Relaxed surfaces of Ba3SrRu2O9 (P63/mmc)

Miller indices refer to the conventional cell with roughly a = 6.0 Å, c = 15.6 Å. A slab's termination, or an adsorbate's site, needn't be the most stable one. Unless it was free, the lattice is the bulk crystal's, which may come from another functional.

A (11-24) slab (36 Ba, 108 O, 24 Ru and 12 Sr atoms), relaxed in r2SCAN with the first 72 atoms held:
180
Lattice="10.2547 0 0 0 19.4649 0 0 0 29.7442" pbc="T T F"
O 9.344 4.706 12.444
O 0.911 14.438 12.444
O 4.216 4.586 12.6
O 6.038 14.319 12.6
Sr 0 2.522 12.759
Ba 5.125 7.388 12.759
O 10.113 7.388 12.759
Sr 0 12.254 12.759
O 0.142 17.12 12.759
Ba 5.13 17.12 12.759
O 6.038 0.457 12.917
O 4.216 10.189 12.917
O 0.911 0.337 13.074
O 9.344 10.07 13.074
Ru 8.545 8.456 13.578
Ru 1.71 18.188 13.578
O 1.825 3.74 13.694
O 8.43 13.473 13.694
Ba 6.836 3.917 13.829
O 7.76 6.561 13.836
Ba 3.419 13.65 13.829
O 2.495 16.294 13.836
O 2.632 6.411 14.031
Ba 1.709 9.056 14.038
O 7.622 16.144 14.031
Ba 8.546 18.788 14.038
O 6.952 9.233 14.174
O 3.302 18.965 14.174
Ru 3.418 4.517 14.29
Ru 6.837 14.25 14.29
O 4.216 2.903 14.794
O 6.038 12.636 14.794
O 9.344 2.783 14.95
O 0.911 12.516 14.95
Sr 5.127 0.719 15.109
O 4.986 5.585 15.109
Ba 10.252 5.585 15.109
Sr 5.127 10.451 15.109
Ba 0.002 15.318 15.109
O 5.269 15.318 15.109
O 9.344 8.387 15.268
O 0.911 18.119 15.268
O 4.216 8.267 15.424
O 6.038 17.999 15.424
Ru 3.418 6.653 15.928
Ru 6.837 16.385 15.928
O 6.952 1.937 16.044
O 3.302 11.67 16.044
Ba 1.709 2.114 16.179
O 2.632 4.759 16.186
Ba 8.546 11.847 16.179
O 7.622 14.491 16.186
O 7.76 4.609 16.382
Ba 6.836 7.253 16.388
O 2.495 14.341 16.382
Ba 3.419 16.985 16.388
O 1.825 7.43 16.524
O 8.43 17.162 16.524
Ru 8.545 2.715 16.64
Ru 1.71 12.447 16.64
O 9.344 1.1 17.144
O 0.911 10.833 17.144
O 4.216 0.981 17.3
O 6.038 10.713 17.3
Ba 5.125 3.782 17.459
O 10.113 3.782 17.459
Sr 0 8.649 17.459
O 0.142 13.515 17.459
Ba 5.13 13.515 17.459
Sr 0 18.381 17.459
O 4.216 6.584 17.618
O 6.038 16.316 17.618
O 0.897 3.009 7.678
O 9.363 12.742 7.679
Ba 5.691 1.416 7.996
O 4.416 8.388 7.963
Ba 4.566 11.148 7.997
O 5.839 18.12 7.963
Sr 0.815 5.493 8.288
Sr 9.443 15.228 8.288
O 6.474 3.719 8.423
O 3.784 13.451 8.423
O 1.733 0.446 8.681
O 8.524 10.178 8.68
Ru 1.785 2.288 9.04
O 1.878 7.412 9.016
Ru 8.472 12.022 9.039
O 8.377 17.144 9.017
O 3.586 2.177 9.255
Ba 6.728 7.711 9.256
O 6.671 11.911 9.255
Ba 3.528 17.445 9.255
O 7.637 0.445 9.402
O 2.618 10.179 9.402
Ru 3.471 8.262 9.536
Ru 6.785 17.994 9.536
O 2.09 4.208 9.682
O 8.167 13.941 9.68
Ba 8.291 3.427 9.907
Ba 1.967 13.161 9.906
Sr 4.778 4.327 10.046
Sr 5.478 14.06 10.047
O 9.389 6.263 10.124
O 0.867 15.996 10.123
O 4.389 6.723 10.15
O 5.866 16.456 10.15
Ba 0.153 9.19 10.38
O 5.016 9.405 10.401
Ba 10.102 18.924 10.381
O 5.239 19.138 10.4
O 0.781 2.024 10.511
O 9.476 11.757 10.51
O 6.024 2.321 10.981
O 4.23 12.053 10.981
Ru 6.833 0.638 11.255
O 6.97 5.519 11.268
Ru 3.421 10.371 11.255
O 3.285 15.252 11.268
O 2.655 8.477 11.477
O 7.6 18.209 11.477
Ba 1.79 5.867 11.602
O 7.781 8.204 11.649
Ba 8.465 15.6 11.602
O 2.474 17.936 11.649
Ba 3.581 1.253 11.915
O 8.418 1.365 11.935
Ru 8.558 6.313 11.875
Ba 6.673 10.985 11.915
O 1.836 11.098 11.934
Ru 1.697 16.045 11.875
O 9.356 6.483 17.99
O 0.898 16.215 17.99
O 8.314 9.674 18.186
O 1.941 19.406 18.186
Ba 6.726 0.195 18.395
Ru 8.541 4.83 18.371
Ba 3.528 9.928 18.395
Ru 1.714 14.562 18.371
O 7.715 2.929 18.517
O 2.54 12.662 18.517
O 2.636 2.72 18.65
O 7.618 12.453 18.65
Ba 1.684 5.433 18.85
Ba 8.57 15.165 18.85
Ru 3.431 0.772 18.997
Ru 6.824 10.504 18.997
O 6.958 5.629 19.052
O 3.297 15.361 19.052
O 6.061 8.825 19.41
O 4.194 18.557 19.411
O 0.544 9.066 19.718
O 9.711 18.798 19.718
Ba 0.072 2.006 19.758
Ba 10.183 11.738 19.758
O 4.979 1.804 19.852
Sr 4.936 6.757 19.87
O 5.276 11.536 19.852
Sr 5.319 16.49 19.87
O 9.293 4.641 20.049
O 0.962 14.373 20.049
O 4.363 4.479 20.164
O 5.892 14.212 20.164
O 2.824 7.85 20.302
O 7.431 17.582 20.302
Ba 8.538 8.076 20.427
Ba 1.717 17.808 20.427
Ru 3.279 2.867 20.465
Ru 6.975 12.599 20.465
O 2.381 0.939 20.673
O 7.874 10.672 20.673
Ba 6.764 3.332 20.834
Ba 3.491 13.064 20.834
O 8.02 0.96 21.099
O 1.868 3.724 21.137
O 2.235 10.692 21.099
O 8.386 13.456 21.137
Ru 1.664 8.955 21.229
Ru 8.591 18.687 21.229
O 0.485 8.338 22.338
O 9.769 18.07 22.339
